Relaxed surfaces of Sc6Zr2O (P-3m1)

Miller indices refer to the conventional cell with roughly a = 6.5 Å, c = 5.2 Å. A slab's termination, or an adsorbate's site, needn't be the most stable one. Unless it was free, the lattice is the bulk crystal's, which may come from another functional.

A (0001) slab with Sc12Zr4 beyond the crystal's formula (O10Sc72Zr24, net moment 1.3 μB), relaxed in r2SCAN:
106
Lattice="6.5583 0 0 0 22.7083 0 0 0 28.1763" pbc="T T F"
Sc 3.279 18.992 7.648
Sc 0 1.835 7.738
Zr 3.279 1.901 7.737
Sc 1.69 4.754 7.713
Sc 4.868 4.754 7.713
Sc 3.279 7.531 7.704
Zr 0 7.591 7.69
Sc 1.604 10.443 7.739
Sc 4.955 10.443 7.739
Zr 3.279 13.307 7.739
Sc 1.626 16.051 7.668
Sc 4.932 16.051 7.668
Zr 0 18.852 7.728
Sc 1.602 21.828 7.697
Sc 4.956 21.828 7.697
Sc 0 13.212 7.764
O 3.279 5.685 8.87
O 0 11.374 8.884
O 0 22.702 8.881
Sc 1.688 6.596 10.129
Sc 4.87 6.596 10.129
Sc 0 9.518 10.138
Sc 0 20.878 10.117
Sc 1.598 0.919 10.172
Sc 4.96 0.919 10.172
Zr 0 3.795 10.21
Sc 3.279 3.852 10.169
Zr 3.279 9.454 10.191
Sc 1.607 12.269 10.194
Sc 4.952 12.269 10.194
Sc 3.279 15.121 10.234
Zr 0 15.202 10.19
Sc 1.663 17.979 10.162
Sc 4.895 17.979 10.162
Zr 3.279 20.784 10.161
Zr 3.279 1.9 12.716
Zr 0 7.559 12.674
Zr 0 18.918 12.668
Sc 0 1.807 12.84
Sc 1.694 4.751 12.848
Sc 4.864 4.751 12.848
Sc 3.279 7.551 12.791
Sc 1.604 10.434 12.81
Sc 4.954 10.434 12.81
Sc 0 13.175 12.841
Zr 3.279 13.235 12.781
Sc 3.279 18.908 12.824
Sc 1.611 21.783 12.789
Sc 4.947 21.783 12.789
Sc 1.686 16.107 12.866
Sc 4.872 16.107 12.866
O 3.279 5.75 14.078
O 0 11.277 14.098
O 3.279 17.106 14.099
O 0 22.63 14.077
Sc 1.593 0.92 15.311
Sc 4.965 0.92 15.311
Sc 3.279 3.852 15.335
Sc 1.585 12.277 15.328
Sc 4.973 12.277 15.328
Sc 3.279 15.22 15.336
Zr 0 3.792 15.395
Sc 1.675 6.593 15.367
Sc 4.883 6.593 15.367
Sc 0 9.476 15.385
Sc 1.668 17.953 15.387
Sc 4.89 17.953 15.387
Sc 0 20.827 15.352
Zr 3.279 9.468 15.502
Zr 0 15.128 15.46
Zr 3.279 20.818 15.508
Sc 0 1.906 17.942
Zr 3.279 1.826 17.986
Sc 1.673 4.758 17.982
Sc 4.886 4.758 17.982
Sc 3.279 7.509 18.039
Zr 0 7.573 17.985
Sc 1.591 10.431 18.048
Sc 4.967 10.431 18.048
Sc 0 13.176 18.007
Zr 3.279 13.232 17.966
Sc 1.681 16.109 18.005
Sc 4.877 16.109 18.005
Zr 0 18.951 18.015
Sc 1.616 21.757 18.014
Sc 4.942 21.757 18.014
Sc 3.279 18.857 18.059
O 3.279 5.653 19.292
O 0 11.342 19.307
O 3.279 17.034 19.296
Zr 0 3.72 20.438
Sc 3.279 3.816 20.412
Sc 1.675 6.584 20.437
Sc 4.883 6.584 20.437
Zr 0 15.126 20.439
Sc 3.279 15.192 20.438
Zr 3.279 20.883 20.448
Sc 1.653 0.976 20.508
Sc 4.905 0.976 20.508
Zr 3.279 9.437 20.486
Sc 0 9.496 20.473
Sc 1.589 12.273 20.463
Sc 4.969 12.273 20.463
Sc 1.677 17.907 20.479
Sc 4.882 17.907 20.479
Sc 0 20.744 20.529

A (0001) slab with Sc36Zr12 beyond the crystal's formula (O6Sc72Zr24, net moment 1.9 μB), relaxed in r2SCAN:
102
Lattice="6.5583 0 0 0 22.7083 0 0 0 28.1763" pbc="T T F"
Sc 3.279 7.608 7.638
Sc 1.676 10.397 7.643
Sc 4.882 10.397 7.643
Sc 3.279 18.989 7.647
Sc 0 1.834 7.724
Zr 3.279 1.969 7.717
Sc 1.629 4.707 7.656
Sc 4.93 4.707 7.656
Zr 0 7.579 7.724
Sc 0 13.251 7.745
Sc 1.622 16.056 7.673
Sc 4.937 16.056 7.673
Zr 0 18.859 7.719
Sc 1.605 21.825 7.697
Sc 4.953 21.825 7.697
Zr 3.279 13.221 7.791
O 0 0.005 8.877
Sc 1.661 6.621 10.142
Sc 4.897 6.621 10.142
Sc 0 9.501 10.137
Zr 3.279 9.462 10.142
Sc 0 20.877 10.113
Sc 1.608 0.914 10.164
Sc 4.95 0.914 10.164
Zr 0 3.84 10.17
Sc 3.279 3.791 10.207
Sc 3.279 15.142 10.227
Zr 0 15.162 10.167
Sc 1.659 17.974 10.157
Sc 4.899 17.974 10.157
Zr 3.279 20.775 10.167
Sc 1.636 12.297 10.254
Sc 4.922 12.297 10.254
Zr 3.279 1.889 12.741
Zr 0 7.56 12.665
Zr 0 18.919 12.67
Sc 0 1.809 12.821
Sc 1.692 4.76 12.843
Sc 4.866 4.76 12.843
Sc 3.279 7.559 12.796
Sc 1.61 10.427 12.814
Sc 4.948 10.427 12.814
Zr 3.279 13.246 12.795
Sc 3.279 18.902 12.819
Sc 1.608 21.783 12.788
Sc 4.95 21.783 12.788
Sc 0 13.177 12.869
Sc 1.687 16.102 12.874
Sc 4.871 16.102 12.874
O 3.279 5.759 14.071
O 0 11.268 14.105
O 3.279 17.108 14.099
O 0 22.628 14.078
Sc 1.592 0.926 15.302
Sc 4.967 0.926 15.302
Sc 3.279 3.85 15.307
Sc 1.587 12.268 15.333
Sc 4.971 12.268 15.333
Zr 0 3.782 15.381
Sc 1.669 6.6 15.363
Sc 4.889 6.6 15.363
Sc 0 9.468 15.381
Zr 0 15.139 15.435
Sc 3.279 15.218 15.355
Sc 1.671 17.953 15.389
Sc 4.887 17.953 15.389
Sc 0 20.833 15.358
Zr 3.279 9.468 15.511
Zr 3.279 20.817 15.506
Sc 0 1.885 17.949
Sc 1.643 4.73 17.923
Sc 4.915 4.73 17.923
Zr 3.279 1.865 18.009
Sc 3.279 7.527 18.039
Zr 0 7.565 18.035
Sc 1.618 10.407 18.035
Sc 4.94 10.407 18.035
Sc 0 13.237 17.969
Zr 3.279 13.188 18.006
Sc 1.671 16.113 18.012
Sc 4.888 16.113 18.012
Zr 0 18.961 18.009
Sc 1.62 21.762 18.019
Sc 4.938 21.762 18.019
Sc 3.279 18.858 18.063
O 3.279 17.023 19.299
Zr 0 3.806 20.385
Sc 3.279 3.776 20.432
Sc 1.657 0.971 20.503
Sc 4.901 0.971 20.503
Sc 1.603 6.63 20.533
Sc 4.955 6.63 20.533
Sc 0 9.419 20.538
Zr 3.279 9.448 20.452
Sc 1.65 12.321 20.52
Sc 4.908 12.321 20.52
Zr 0 15.058 20.459
Sc 3.279 15.193 20.452
Sc 1.674 17.911 20.479
Sc 4.884 17.911 20.479
Sc 0 20.747 20.529
Zr 3.279 20.877 20.457

A (0001) slab with Sc12Zr2 beyond the crystal's formula (O10Sc72Zr22, net moment 3 μB), relaxed in r2SCAN:
104
Lattice="6.5583 0 0 0 22.7083 0 0 0 28.1763" pbc="T T F"
Sc 3.279 7.516 7.63
Sc 1.613 16.234 7.638
Sc 4.945 16.234 7.638
Sc 0 1.85 7.74
Zr 3.279 1.892 7.694
Sc 1.694 4.757 7.69
Sc 4.864 4.757 7.69
Zr 0 7.657 7.735
Sc 1.574 10.346 7.72
Sc 4.984 10.346 7.72
Sc 3.279 18.836 7.685
Sc 1.593 21.798 7.72
Sc 4.966 21.798 7.72
Zr 0 18.922 7.763
Sc 0 13.408 7.946
O 3.279 5.687 8.845
O 0 0.005 8.871
O 3.279 16.876 8.854
Sc 3.279 3.84 10.139
Sc 1.699 6.599 10.105
Sc 4.859 6.599 10.105
Sc 1.718 17.931 10.133
Sc 4.84 17.931 10.133
Zr 3.279 20.771 10.144
Sc 0 20.89 10.149
Sc 1.6 0.918 10.164
Sc 4.958 0.918 10.164
Zr 0 3.804 10.198
Sc 0 9.522 10.207
Zr 3.279 9.461 10.155
Sc 3.279 15.115 10.157
Sc 1.633 12.312 10.313
Sc 4.926 12.312 10.313
Zr 0 15.204 10.269
Zr 0 7.55 12.649
Zr 0 18.895 12.637
Zr 3.279 1.901 12.725
Sc 0 1.8 12.829
Sc 1.7 4.765 12.812
Sc 4.859 4.765 12.812
Sc 3.279 7.565 12.755
Sc 1.612 10.424 12.84
Sc 4.947 10.424 12.84
Zr 3.279 13.257 12.796
Sc 3.279 18.915 12.81
Sc 1.611 21.784 12.796
Sc 4.947 21.784 12.796
Sc 0 13.165 12.906
Sc 1.701 16.099 12.865
Sc 4.857 16.099 12.865
O 3.279 5.765 14.043
O 0 11.262 14.133
O 3.279 17.119 14.087
O 0 22.617 14.089
Sc 1.578 0.928 15.312
Sc 4.98 0.928 15.312
Sc 3.279 3.863 15.27
Sc 1.668 6.603 15.336
Sc 4.891 6.603 15.336
Sc 3.279 15.228 15.348
Zr 0 3.77 15.38
Sc 0 9.462 15.421
Sc 1.58 12.263 15.365
Sc 4.979 12.263 15.365
Sc 1.668 17.952 15.38
Sc 4.89 17.952 15.38
Sc 0 20.821 15.366
Zr 3.279 9.478 15.527
Zr 0 15.126 15.452
Zr 3.279 20.84 15.54
Zr 3.279 1.823 17.907
Sc 1.647 4.715 17.863
Sc 4.912 4.715 17.863
Sc 0 1.912 18.019
Sc 3.279 7.505 17.97
Zr 0 7.566 18.021
Sc 0 13.187 18.037
Zr 3.279 13.223 17.978
Sc 1.679 16.109 18.013
Sc 4.879 16.109 18.013
Sc 3.279 18.846 18.028
Zr 0 18.965 18.032
Sc 1.561 21.805 18.043
Sc 4.997 21.805 18.043
Sc 1.58 10.429 18.071
Sc 4.978 10.429 18.071
O 0 0.151 19.323
O 0 11.34 19.332
O 3.279 17.023 19.305
Sc 3.279 3.619 20.23
Zr 3.279 9.371 20.441
Sc 3.279 15.178 20.437
Zr 3.279 20.813 20.414
Sc 1.666 0.793 20.538
Sc 4.892 0.793 20.538
Sc 1.705 6.681 20.457
Sc 4.853 6.681 20.457
Sc 0 9.511 20.546
Sc 1.585 12.27 20.486
Sc 4.973 12.27 20.486
Zr 0 15.135 20.483
Sc 1.686 17.938 20.457
Sc 4.872 17.938 20.457
Sc 0 20.9 20.491

A (0001) slab with Sc24Zr6 beyond the crystal's formula (O8Sc72Zr22, net moment 8.8 μB), relaxed in r2SCAN:
102
Lattice="6.5583 0 0 0 22.7083 0 0 0 28.1322" pbc="T T F"
Sc 1.63 0.899 7.621
Sc 4.929 0.899 7.621
Sc 3.279 3.782 7.602
Sc 1.678 6.604 7.627
Sc 4.88 6.604 7.627
Sc 0 9.476 7.562
Sc 0 20.852 7.581
Sc 1.693 12.152 7.659
Sc 4.865 12.152 7.659
Sc 1.724 18.048 7.673
Sc 4.834 18.048 7.673
Zr 3.279 20.767 7.735
Zr 0 3.805 7.842
Zr 3.279 9.405 7.784
Sc 3.279 15.064 7.878
Zr 3.279 1.908 10.025
Zr 0 7.552 10.008
Zr 0 18.95 10.028
Zr 3.279 13.201 10.102
Sc 0 1.819 10.24
Sc 1.595 10.41 10.202
Sc 4.963 10.41 10.202
Sc 0 13.184 10.184
Sc 3.279 18.848 10.206
Sc 1.587 21.764 10.182
Sc 4.971 21.764 10.182
Sc 1.697 4.752 10.274
Sc 4.862 4.752 10.274
Sc 3.279 7.512 10.274
Sc 1.673 16.12 10.277
Sc 4.885 16.12 10.277
O 3.279 5.684 11.498
O 0 11.292 11.464
O 3.279 17.056 11.487
O 0 22.663 11.485
Sc 1.586 0.918 12.697
Sc 4.973 0.918 12.697
Sc 1.575 12.282 12.685
Sc 4.984 12.282 12.685
Sc 3.279 15.214 12.727
Sc 1.665 17.942 12.747
Sc 4.893 17.942 12.747
Sc 0 20.84 12.73
Zr 0 3.766 12.809
Sc 3.279 3.839 12.775
Sc 1.672 6.602 12.75
Sc 4.886 6.602 12.75
Sc 0 9.492 12.781
Zr 0 15.115 12.797
Zr 3.279 9.512 12.867
Zr 3.279 20.83 12.899
Zr 3.279 13.232 15.233
Zr 3.279 1.842 15.266
Zr 0 7.587 15.324
Zr 0 18.946 15.335
Sc 0 1.862 15.351
Sc 1.672 4.751 15.382
Sc 4.886 4.751 15.382
Sc 3.279 7.514 15.357
Sc 1.586 10.435 15.435
Sc 4.973 10.435 15.435
Sc 0 13.222 15.402
Sc 1.665 16.12 15.386
Sc 4.893 16.12 15.386
Sc 3.279 18.848 15.405
Sc 1.575 21.779 15.447
Sc 4.984 21.779 15.447
O 3.279 5.67 16.634
O 0 11.399 16.647
O 3.279 17.006 16.645
O 0 0.061 16.668
Sc 1.595 0.943 17.93
Sc 4.963 0.943 17.93
Sc 3.279 3.841 17.858
Sc 1.697 6.601 17.858
Sc 4.862 6.601 17.858
Sc 0 9.535 17.892
Sc 3.279 15.214 17.926
Sc 1.673 17.942 17.855
Sc 4.885 17.942 17.855
Sc 0 20.878 17.948
Sc 1.587 12.297 17.95
Sc 4.971 12.297 17.95
Zr 3.279 20.86 18.03
Zr 0 3.801 18.124
Zr 3.279 9.445 18.107
Zr 0 15.112 18.104
Zr 3.279 1.948 20.348
Zr 0 7.549 20.291
Sc 3.279 18.997 20.255
Zr 3.279 13.295 20.398
Sc 1.678 4.749 20.506
Sc 4.88 4.749 20.506
Sc 3.279 7.571 20.531
Sc 1.63 10.454 20.512
Sc 4.929 10.454 20.512
Sc 1.724 16.013 20.459
Sc 4.834 16.013 20.459
Sc 1.693 21.91 20.474
Sc 4.865 21.91 20.474
Sc 0 1.877 20.571
Sc 0 13.209 20.551

A (0001) slab with Sc10Zr2 beyond the crystal's formula (O10Sc70Zr22, net moment 0.9 μB), relaxed in r2SCAN:
102
Lattice="6.5583 0 0 0 22.7083 0 0 0 28.1763" pbc="T T F"
Sc 3.279 7.535 7.604
Sc 0 1.794 7.662
Zr 3.279 1.854 7.662
Sc 1.681 4.744 7.669
Sc 4.878 4.744 7.669
Zr 0 7.723 7.677
Sc 3.279 18.583 7.739
Sc 1.595 21.677 7.66
Sc 4.963 21.677 7.66
Sc 1.645 10.352 7.751
Sc 4.914 10.352 7.751
Zr 0 18.669 7.751
Sc 1.66 15.883 7.969
Sc 4.898 15.883 7.969
O 3.279 5.711 8.793
O 0 22.617 8.779
O 3.279 16.805 9.04
Sc 1.597 0.842 10.074
Sc 4.961 0.842 10.074
Zr 0 3.766 10.123
Sc 3.279 3.837 10.091
Sc 1.685 6.616 10.059
Sc 4.873 6.616 10.059
Zr 3.279 20.711 10.12
Sc 0 20.792 10.078
Zr 3.279 9.529 10.167
Sc 0 9.553 10.189
Sc 1.665 12.418 10.211
Sc 4.893 12.418 10.211
Sc 1.692 17.876 10.218
Sc 4.866 17.876 10.218
Zr 0 15.16 10.52
Sc 3.279 15.188 10.516
Zr 3.279 1.897 12.62
Zr 0 7.572 12.64
Sc 0 1.802 12.701
Sc 3.279 7.573 12.733
Zr 0 18.876 12.737
Sc 1.609 21.756 12.709
Sc 4.95 21.756 12.709
Sc 1.692 4.773 12.76
Sc 4.866 4.773 12.76
Zr 3.279 13.21 12.828
Sc 1.611 10.442 12.854
Sc 4.948 10.442 12.854
Sc 0 13.153 12.937
Sc 3.279 18.873 12.861
Sc 1.681 16.101 13.023
Sc 4.877 16.101 13.023
O 3.279 5.771 14.018
O 0 22.631 13.968
O 0 11.257 14.159
O 3.279 17.105 14.208
Sc 1.598 0.927 15.153
Sc 4.96 0.927 15.153
Sc 3.279 3.875 15.239
Zr 0 3.817 15.348
Sc 1.669 6.585 15.323
Sc 4.89 6.585 15.323
Sc 0 20.863 15.315
Sc 0 9.454 15.443
Sc 1.587 12.254 15.416
Sc 4.971 12.254 15.416
Zr 3.279 20.86 15.439
Zr 3.279 9.456 15.536
Sc 3.279 15.225 15.475
Sc 1.671 17.98 15.467
Sc 4.888 17.98 15.467
Zr 0 15.13 15.557
Sc 0 1.839 17.661
Zr 3.279 1.867 17.657
Sc 1.614 4.609 17.965
Sc 4.944 4.609 17.965
Zr 0 7.498 18.009
Sc 3.279 7.474 17.988
Sc 1.587 21.86 17.958
Sc 4.971 21.86 17.958
Sc 1.594 10.411 18.117
Sc 4.964 10.411 18.117
Sc 0 13.19 18.085
Zr 3.279 13.262 18.053
Sc 1.682 16.185 18.102
Sc 4.876 16.185 18.102
Sc 3.279 18.944 18.099
Zr 0 19.024 18.056
O 0 0.222 19.136
O 0 11.316 19.383
O 3.279 17.119 19.398
Sc 1.619 1.144 20.208
Sc 4.939 1.144 20.208
Sc 1.634 6.676 20.425
Sc 4.924 6.676 20.425
Zr 3.279 21.067 20.426
Sc 0 21.153 20.437
Zr 3.279 9.304 20.499
Sc 1.599 12.283 20.508
Sc 4.96 12.283 20.508
Zr 0 15.174 20.514
Sc 3.279 15.233 20.514
Sc 1.684 18.059 20.516
Sc 4.874 18.059 20.516
Sc 0 9.493 20.572

A (0001) slab with Sc36Zr10 beyond the crystal's formula (O6Sc72Zr22, net moment 6.4 μB), relaxed in r2SCAN:
100
Lattice="6.5583 0 0 0 22.7083 0 0 0 28.1763" pbc="T T F"
Sc 3.279 7.622 7.576
Sc 1.589 16.203 7.64
Sc 4.969 16.203 7.64
Sc 3.279 18.929 7.646
Sc 0 1.829 7.721
Zr 3.279 1.968 7.718
Sc 1.645 4.702 7.664
Sc 4.914 4.702 7.664
Sc 1.593 10.354 7.73
Sc 4.966 10.354 7.73
Sc 1.595 21.825 7.716
Sc 4.963 21.825 7.716
Zr 0 7.583 7.764
Zr 0 18.893 7.78
Sc 0 13.316 7.856
O 0 0.02 8.897
Sc 3.279 15.094 10.138
Sc 0 20.906 10.147
Sc 1.611 0.928 10.171
Sc 4.947 0.928 10.171
Zr 0 3.848 10.186
Sc 3.279 3.796 10.214
Sc 1.676 6.613 10.151
Sc 4.882 6.613 10.151
Zr 3.279 9.416 10.154
Sc 0 9.498 10.201
Sc 1.638 12.297 10.248
Sc 4.92 12.297 10.248
Zr 0 15.201 10.161
Sc 1.684 17.976 10.18
Sc 4.875 17.976 10.18
Zr 3.279 20.791 10.175
Zr 0 7.547 12.673
Zr 3.279 13.261 12.745
Zr 0 18.913 12.656
Sc 0 1.811 12.842
Zr 3.279 1.893 12.755
Sc 3.279 7.557 12.806
Sc 1.612 10.425 12.803
Sc 4.947 10.425 12.803
Sc 0 13.175 12.842
Sc 1.696 16.097 12.844
Sc 4.862 16.097 12.844
Sc 3.279 18.915 12.827
Sc 1.612 21.791 12.804
Sc 4.946 21.791 12.804
Sc 1.695 4.754 12.866
Sc 4.863 4.754 12.866
O 3.279 5.751 14.084
O 0 11.276 14.092
O 3.279 17.097 14.084
O 0 22.639 14.093
Sc 1.583 0.931 15.332
Sc 4.975 0.931 15.332
Sc 3.279 3.852 15.334
Sc 1.584 12.274 15.31
Sc 4.974 12.274 15.31
Sc 3.279 15.217 15.334
Sc 0 20.82 15.349
Zr 0 3.766 15.432
Sc 1.667 6.602 15.373
Sc 4.891 6.602 15.373
Sc 0 9.47 15.37
Zr 0 15.134 15.421
Sc 1.667 17.944 15.372
Sc 4.892 17.944 15.372
Zr 3.279 9.48 15.503
Zr 3.279 20.823 15.521
Sc 1.641 4.73 17.929
Sc 4.917 4.73 17.929
Zr 3.279 1.826 18.016
Sc 0 1.933 18.038
Sc 3.279 7.529 17.975
Zr 0 7.611 18.023
Sc 1.603 10.414 18.025
Sc 4.956 10.414 18.025
Sc 0 13.231 17.963
Zr 3.279 13.18 17.99
Sc 1.668 16.099 18.005
Sc 4.89 16.099 18.005
Sc 3.279 18.829 18.029
Zr 0 18.945 18.001
Sc 1.596 21.759 17.996
Sc 4.963 21.759 17.996
O 3.279 17.007 19.279
Sc 3.279 3.712 20.321
Sc 1.686 6.674 20.446
Sc 4.872 6.674 20.446
Zr 3.279 9.445 20.413
Zr 3.279 20.842 20.396
Sc 1.69 0.824 20.536
Sc 4.869 0.824 20.536
Sc 1.634 12.325 20.513
Sc 4.924 12.325 20.513
Zr 0 15.059 20.458
Sc 3.279 15.198 20.455
Sc 1.684 17.91 20.46
Sc 4.874 17.91 20.46
Sc 0 20.807 20.53
Sc 0 9.405 20.6

A (0001) slab with Sc4O beyond the crystal's formula (O12Sc70Zr22, net moment 1.2 μB), relaxed in r2SCAN:
104
Lattice="6.5583 0 0 0 22.7083 0 0 0 28.1763" pbc="T T F"
Sc 0 1.774 7.664
Zr 3.279 1.875 7.676
Sc 1.701 4.766 7.68
Sc 4.857 4.766 7.68
Sc 3.279 7.532 7.682
Zr 0 7.634 7.747
Sc 3.279 18.613 7.736
Sc 1.593 21.683 7.667
Sc 4.965 21.683 7.667
Sc 1.536 10.339 7.79
Sc 5.022 10.339 7.79
Zr 0 18.685 7.76
Sc 1.657 15.926 7.939
Sc 4.902 15.926 7.939
O 0 11.449 8.808
O 0 22.622 8.788
O 3.279 5.709 8.857
O 3.279 16.798 9.037
Sc 1.559 12.425 10.009
Sc 4.999 12.425 10.009
Sc 1.597 0.854 10.086
Sc 4.961 0.854 10.086
Zr 0 3.765 10.116
Sc 3.279 3.838 10.115
Zr 3.279 20.712 10.115
Sc 0 20.802 10.092
Sc 1.697 6.609 10.154
Sc 4.861 6.609 10.154
Sc 0 9.591 10.213
Zr 3.279 9.553 10.17
Sc 1.707 17.904 10.209
Sc 4.851 17.904 10.209
Zr 0 15.235 10.531
Sc 3.279 15.166 10.485
Zr 3.279 1.896 12.644
Sc 0 1.798 12.707
Zr 0 7.562 12.686
Zr 0 18.863 12.721
Sc 1.615 21.756 12.713
Sc 4.943 21.756 12.713
Sc 1.702 4.762 12.76
Sc 4.857 4.762 12.76
Sc 3.279 7.525 12.793
Zr 3.279 13.201 12.762
Sc 1.6 10.441 12.867
Sc 4.958 10.441 12.867
Sc 0 13.185 12.86
Sc 3.279 18.888 12.877
Sc 1.688 16.096 13.027
Sc 4.871 16.096 13.027
O 0 22.632 13.977
O 3.279 5.665 14.072
O 0 11.362 14.104
O 3.279 17.103 14.199
Sc 1.592 0.931 15.149
Sc 4.967 0.931 15.149
Sc 3.279 3.842 15.316
Sc 1.679 6.586 15.309
Sc 4.879 6.586 15.309
Sc 0 20.847 15.299
Zr 0 3.826 15.415
Sc 0 9.502 15.383
Sc 1.577 12.265 15.417
Sc 4.981 12.265 15.417
Zr 3.279 9.466 15.491
Zr 0 15.131 15.532
Sc 3.279 15.23 15.469
Sc 1.664 17.98 15.463
Sc 4.894 17.98 15.463
Zr 3.279 20.873 15.455
Zr 3.279 1.792 17.645
Sc 0 1.861 17.692
Sc 3.279 7.437 17.963
Zr 0 7.474 18.006
Sc 1.582 10.419 18.022
Sc 4.976 10.419 18.022
Sc 1.572 21.832 17.967
Sc 4.986 21.832 17.967
Sc 0 13.189 18.062
Zr 3.279 13.262 18.06
Sc 1.682 16.173 18.09
Sc 4.876 16.173 18.09
Sc 3.279 18.934 18.084
Zr 0 19.024 18.061
Sc 1.72 4.602 18.167
Sc 4.838 4.602 18.167
O 0 0.229 19.14
O 0 11.318 19.319
O 3.279 5.578 19.368
O 3.279 17.113 19.388
Sc 1.622 1.101 20.238
Sc 4.936 1.101 20.238
Sc 1.743 6.689 20.386
Sc 4.815 6.689 20.386
Zr 3.279 9.393 20.429
Sc 0 21.122 20.441
Zr 3.279 21.051 20.416
Sc 0 9.495 20.494
Sc 1.578 12.262 20.496
Sc 4.98 12.262 20.496
Zr 0 15.152 20.5
Sc 3.279 15.253 20.512
Sc 1.686 18.052 20.509
Sc 4.872 18.052 20.509

A (0001) slab with Sc48Zr14 beyond the crystal's formula (O4Sc72Zr22, net moment 7.2 μB), relaxed in r2SCAN:
98
Lattice="6.5583 0 0 0 22.7083 0 0 0 28.1763" pbc="T T F"
Sc 3.279 7.603 7.577
Sc 1.584 16.204 7.638
Sc 4.974 16.204 7.638
Sc 3.279 18.915 7.637
Sc 0 1.903 7.743
Zr 3.279 1.884 7.748
Sc 1.634 4.707 7.68
Sc 4.924 4.707 7.68
Sc 1.592 10.341 7.727
Sc 4.966 10.341 7.727
Sc 1.669 21.762 7.67
Sc 4.889 21.762 7.67
Zr 0 7.58 7.755
Sc 0 13.305 7.836
Zr 0 18.947 7.779
Sc 3.279 15.1 10.129
Zr 0 15.19 10.141
Zr 3.279 20.808 10.149
Sc 1.643 0.95 10.228
Sc 4.915 0.95 10.228
Zr 0 3.812 10.19
Sc 3.279 3.794 10.217
Sc 1.671 6.61 10.153
Sc 4.888 6.61 10.153
Zr 3.279 9.409 10.155
Sc 0 9.491 10.199
Sc 1.637 12.294 10.236
Sc 4.921 12.294 10.236
Sc 1.679 17.966 10.162
Sc 4.879 17.966 10.162
Sc 0 20.874 10.177
Zr 0 7.548 12.68
Zr 3.279 13.259 12.735
Zr 0 18.911 12.653
Zr 3.279 1.899 12.785
Sc 3.279 7.553 12.807
Sc 1.611 10.423 12.799
Sc 4.947 10.423 12.799
Sc 0 13.17 12.834
Sc 1.699 16.101 12.823
Sc 4.859 16.101 12.823
Sc 3.279 18.919 12.806
Sc 1.614 21.79 12.825
Sc 4.945 21.79 12.825
Sc 0 1.817 12.87
Sc 1.695 4.75 12.871
Sc 4.863 4.75 12.871
O 3.279 5.752 14.088
O 0 11.275 14.088
O 3.279 17.102 14.063
O 0 22.634 14.113
Sc 3.279 3.858 15.342
Sc 1.584 12.277 15.305
Sc 4.974 12.277 15.305
Sc 3.279 15.21 15.306
Sc 1.58 0.926 15.354
Sc 4.978 0.926 15.354
Zr 0 3.769 15.441
Sc 1.668 6.604 15.378
Sc 4.89 6.604 15.378
Sc 0 9.474 15.369
Zr 0 15.128 15.391
Sc 1.665 17.945 15.352
Sc 4.893 17.945 15.352
Sc 0 20.817 15.371
Zr 3.279 9.479 15.497
Zr 3.279 20.824 15.523
Sc 1.642 4.733 17.941
Sc 4.916 4.733 17.941
Sc 1.636 16.078 17.948
Sc 4.922 16.078 17.948
Zr 3.279 1.838 18.035
Sc 0 1.928 18.048
Sc 3.279 7.537 17.977
Zr 0 7.618 18.022
Sc 1.608 10.417 18.024
Sc 4.95 10.417 18.024
Sc 0 13.233 17.959
Zr 3.279 13.215 17.986
Zr 0 18.927 18.027
Sc 3.279 18.862 18
Sc 1.6 21.769 18.015
Sc 4.959 21.769 18.015
Sc 3.279 3.723 20.34
Sc 1.687 6.686 20.449
Sc 4.872 6.686 20.449
Zr 3.279 9.448 20.421
Zr 0 15.143 20.428
Sc 3.279 15.124 20.434
Zr 3.279 20.788 20.398
Sc 1.695 0.823 20.539
Sc 4.863 0.823 20.539
Sc 1.645 12.321 20.496
Sc 4.913 12.321 20.496
Sc 1.61 17.973 20.506
Sc 4.948 17.973 20.506
Sc 0 20.821 20.54
Sc 0 9.425 20.599
